Relaxed structures: Pt(111) on Li2O(110) (antifluorite structure)

The metal film is strained to fit the substrate, and the learned potential PET-MAD placed it. DFT then relaxed the substrate's upper half and the film's two nearest planes, with the rest of the film rigid.

The strained film alone (48 Pt atoms), relaxed in r2SCAN+rVV10:
48
Lattice="-6.4515 4.5619 0 -3.2258 -9.1238 0 0 0 28.738" pbc="T T F"
Pt -3.269 -6.34 16.053
Pt -5.42 -4.823 16.062
Pt -3.002 -3.679 16.059
Pt -7.568 -3.299 16.061
Pt -5.153 -2.158 16.068
Pt -2.733 -1.018 16.06
Pt -7.303 -0.638 16.059
Pt -0.311 0.123 16.062
Pt -4.883 0.503 16.066
Pt -2.462 1.642 16.058
Pt -7.033 2.024 16.064
Pt -4.614 3.164 16.062
Pt -3.01 -7.663 18.472
Pt -5.155 -6.145 18.474
Pt -2.737 -5.003 18.472
Pt -7.305 -4.623 18.466
Pt -4.886 -3.483 18.468
Pt -2.469 -2.344 18.474
Pt -7.038 -1.962 18.478
Pt -4.618 -0.822 18.477
Pt -2.201 0.317 18.473
Pt -6.769 0.697 18.477
Pt -4.349 1.839 18.475
Pt -6.501 3.359 18.478
Pt -4.944 -7.468 20.868
Pt -2.525 -6.328 20.868
Pt -7.095 -5.948 20.868
Pt -4.675 -4.807 20.868
Pt -9.245 -4.427 20.868
Pt -2.256 -3.667 20.868
Pt -6.826 -3.286 20.868
Pt -4.407 -2.146 20.868
Pt -1.987 -1.006 20.868
Pt -6.557 -0.625 20.868
Pt -4.138 0.515 20.868
Pt -6.288 2.036 20.868
Pt -4.048 -6.201 23.134
Pt -6.199 -4.68 23.134
Pt -3.779 -3.54 23.134
Pt -8.349 -3.16 23.134
Pt -1.36 -2.399 23.134
Pt -5.93 -2.019 23.134
Pt -3.51 -0.879 23.134
Pt -8.08 -0.499 23.134
Pt -1.091 0.262 23.134
Pt -5.661 0.642 23.134
Pt -3.242 1.782 23.134
Pt -5.392 3.303 23.134

The substrate's slab alone (60 Li and 30 O atoms), relaxed in r2SCAN+rVV10:
90
Lattice="-6.4515 4.5619 0 -3.2258 -9.1238 0 0 0 28.738" pbc="T T F"
Li -8.065 -5.594 5.501
Li -4.839 -5.594 5.501
Li -8.064 -3.535 5.5
Li -4.838 -3.535 5.5
Li -1.612 -3.535 5.5
Li -8.065 -1.032 5.501
Li -4.839 -1.032 5.501
Li -1.613 -1.032 5.501
Li -4.838 1.026 5.5
Li -1.612 1.026 5.5
O -6.45 -4.565 5.582
O -3.225 -4.565 5.582
O -6.45 -0.003 5.582
O -3.225 -0.003 5.582
O -6.45 4.559 5.582
Li -3.225 -7.984 7.096
O -4.839 -6.845 7.055
Li -6.453 -5.706 7.095
Li -3.227 -5.706 7.095
Li -6.451 -3.422 7.096
Li -3.225 -3.422 7.096
O -8.064 -2.283 7.055
O -4.839 -2.283 7.055
O -1.613 -2.283 7.055
Li -6.452 -1.145 7.095
Li -3.227 -1.145 7.095
Li -6.451 1.14 7.096
Li -3.225 1.14 7.096
O -4.839 2.279 7.055
Li -6.453 3.417 7.095
Li -4.839 -5.702 8.714
O -6.452 -4.562 8.714
O -3.226 -4.562 8.714
Li -8.064 -3.421 8.714
Li -4.839 -3.421 8.714
Li -1.613 -3.421 8.714
Li -8.064 -1.141 8.714
Li -4.839 -1.14 8.714
Li -1.613 -1.14 8.714
O -6.452 0 8.714
O -3.226 0 8.714
O 0 0 8.714
Li -4.839 1.141 8.714
Li -1.613 1.141 8.714
Li -4.839 3.421 8.714
Li -3.226 -7.981 10.324
O -4.839 -6.843 10.306
Li -6.452 -5.705 10.324
Li -3.226 -5.705 10.324
Li -6.452 -3.419 10.324
Li -3.226 -3.419 10.324
O -8.064 -2.281 10.306
O -4.839 -2.281 10.306
O -1.613 -2.281 10.306
Li -6.452 -1.143 10.324
Li -3.226 -1.143 10.324
Li -6.452 1.143 10.324
Li -3.226 1.143 10.324
O -4.839 2.281 10.306
Li -6.452 3.419 10.324
Li -8.064 -5.698 11.93
Li -4.839 -5.698 11.93
Li -8.064 -3.424 11.93
Li -4.838 -3.424 11.93
Li -1.613 -3.424 11.93
Li -8.064 -1.136 11.93
Li -4.838 -1.136 11.93
Li -1.613 -1.136 11.93
Li -4.839 1.138 11.93
Li -1.613 1.138 11.93
O -6.451 -4.562 11.982
O -3.226 -4.562 11.982
O -6.451 0 11.982
O -3.226 0 11.982
O 0 0 11.982
O -4.838 -6.843 13.448
O -8.064 -2.281 13.448
O -4.838 -2.281 13.448
O -1.613 -2.281 13.448
O -4.838 2.281 13.448
Li -3.226 -7.877 13.521
Li -6.451 -5.808 13.521
Li -3.226 -5.808 13.521
Li -6.451 -3.315 13.521
Li -3.226 -3.315 13.521
Li -6.451 -1.246 13.521
Li -3.226 -1.246 13.521
Li -6.451 1.247 13.521
Li -3.226 1.247 13.521
Li -6.451 3.316 13.521

The strained film alone (48 Pt atoms), relaxed in r2SCAN+rVV10:
48
Lattice="-6.4515 4.5619 0 -3.2258 -9.1238 0 0 0 28.738" pbc="T T F"
Pt -3.546 -6.4 15.57
Pt -5.697 -4.879 15.57
Pt -3.277 -3.738 15.57
Pt -7.847 -3.358 15.57
Pt -5.428 -2.218 15.57
Pt -3.009 -1.077 15.57
Pt -7.578 -0.697 15.57
Pt -0.589 0.063 15.57
Pt -5.159 0.443 15.57
Pt -2.74 1.584 15.57
Pt -7.31 1.964 15.57
Pt -4.89 3.104 15.57
Pt -2.888 -7.751 17.968
Pt -5.039 -6.23 17.968
Pt -2.619 -5.09 17.968
Pt -7.189 -4.71 17.968
Pt -4.77 -3.569 17.968
Pt -2.351 -2.429 17.968
Pt -6.92 -2.049 17.968
Pt -4.501 -0.908 17.968
Pt -2.082 0.232 17.968
Pt -6.652 0.612 17.968
Pt -4.232 1.753 17.968
Pt -6.383 3.273 17.968
Pt -4.373 -7.572 20.346
Pt -6.524 -6.051 20.346
Pt -4.104 -4.911 20.346
Pt -8.674 -4.531 20.346
Pt -1.685 -3.77 20.346
Pt -6.255 -3.39 20.346
Pt -3.835 -2.25 20.346
Pt -8.405 -1.87 20.346
Pt -1.416 -1.109 20.346
Pt -5.986 -0.729 20.346
Pt -3.567 0.411 20.346
Pt -5.717 1.932 20.346
Pt -3.477 -6.305 22.612
Pt -5.627 -4.784 22.612
Pt -3.208 -3.644 22.612
Pt -7.778 -3.264 22.612
Pt -5.359 -2.123 22.612
Pt -2.939 -0.983 22.612
Pt -7.509 -0.602 22.612
Pt -0.52 0.158 22.612
Pt -5.09 0.538 22.612
Pt -2.671 1.678 22.612
Pt -7.24 2.059 22.612
Pt -4.821 3.199 22.612
